Relaxed structures: FePd3Cu

Films of FePd3Cu with (001) faces were cut to different thicknesses. Each has the bulk's composition, and bare surfaces. Indices refer to the conventional cell of the ordered crystal (Cmcm). On the tetragonal axes of the simpler crystal in which Fe and Cu aren't told apart, (001) is of the type {110}. The in-plane lattice was held at the bulk's, and all atoms relaxed.

FePd3Cu (Cmcm), spin-polarized, relaxed in PBEsol:
{"group": "Cmcm", "cell": {"a": 3.885, "b": 17.89, "c": 3.871}, "sites": [["Cu", "4c", 0, 0.3481, 0.75], ["Fe", "4c", 0, 0.1517, 0.75], ["Pd", "4c", 0, 0.0565, 0.25], ["Pd", "4c", 0, 0.25, 0.25], ["Pd", "4c", 0, 0.4442, 0.25]]}

The (001) surface of FePd3Cu (Cmcm), 3.9 Å film, spin-polarized, relaxed in PBEsol:
10
Lattice="9.1533 0 0 -0.8246 3.7969 0 0 0 14.9353" pbc="T T F"
Cu 6.05 1.314 6.419
Pd 3.819 2.817 6.486
Pd 7.425 3.601 6.452
Pd 0.661 2.131 6.588
Fe 2.64 0.573 6.81
Fe 5.688 3.223 8.126
Pd 7.668 1.665 8.348
Pd 4.509 0.979 8.449
Pd 0.904 0.196 8.483
Cu 2.279 2.483 8.516

The (001) surface of FePd3Cu (Cmcm), 5.8 Å film, spin-polarized, relaxed in PBEsol:
15
Lattice="9.1533 0 0 -0.8246 3.7969 0 0 0 16.8707" pbc="T T F"
Pd 0.632 2.125 6.491
Pd 3.907 2.837 6.502
Pd 7.334 3.581 6.52
Fe 2.642 0.574 6.609
Cu 6.073 1.319 6.566
Pd 0.96 0.209 8.435
Pd 4.369 0.949 8.435
Pd 7.792 1.692 8.435
Cu 2.24 2.474 8.435
Fe 5.705 3.227 8.435
Fe 2.642 0.574 10.262
Cu 6.073 1.319 10.305
Pd 0.632 2.125 10.38
Pd 3.907 2.837 10.369
Pd 7.334 3.581 10.351

The (001) surface of FePd3Cu (Cmcm), 7.7 Å film, spin-polarized, relaxed in PBEsol:
20
Lattice="9.1533 0 0 -0.8246 3.7969 0 0 0 18.806" pbc="T T F"
Pd 0.643 2.128 6.509
Pd 3.887 2.832 6.502
Pd 7.358 3.586 6.504
Fe 2.652 0.576 6.621
Cu 6.064 1.317 6.551
Pd 0.983 0.213 8.445
Pd 4.366 0.948 8.439
Pd 7.785 1.691 8.404
Fe 5.689 3.224 8.37
Cu 2.236 2.474 8.472
Cu 6.093 1.323 10.334
Fe 2.64 0.573 10.436
Pd 0.544 2.106 10.402
Pd 3.963 2.849 10.367
Pd 7.346 3.583 10.361
Fe 5.677 3.221 12.185
Pd 0.971 0.211 12.302
Pd 4.442 0.965 12.304
Pd 7.686 1.669 12.297
Cu 2.264 2.48 12.255
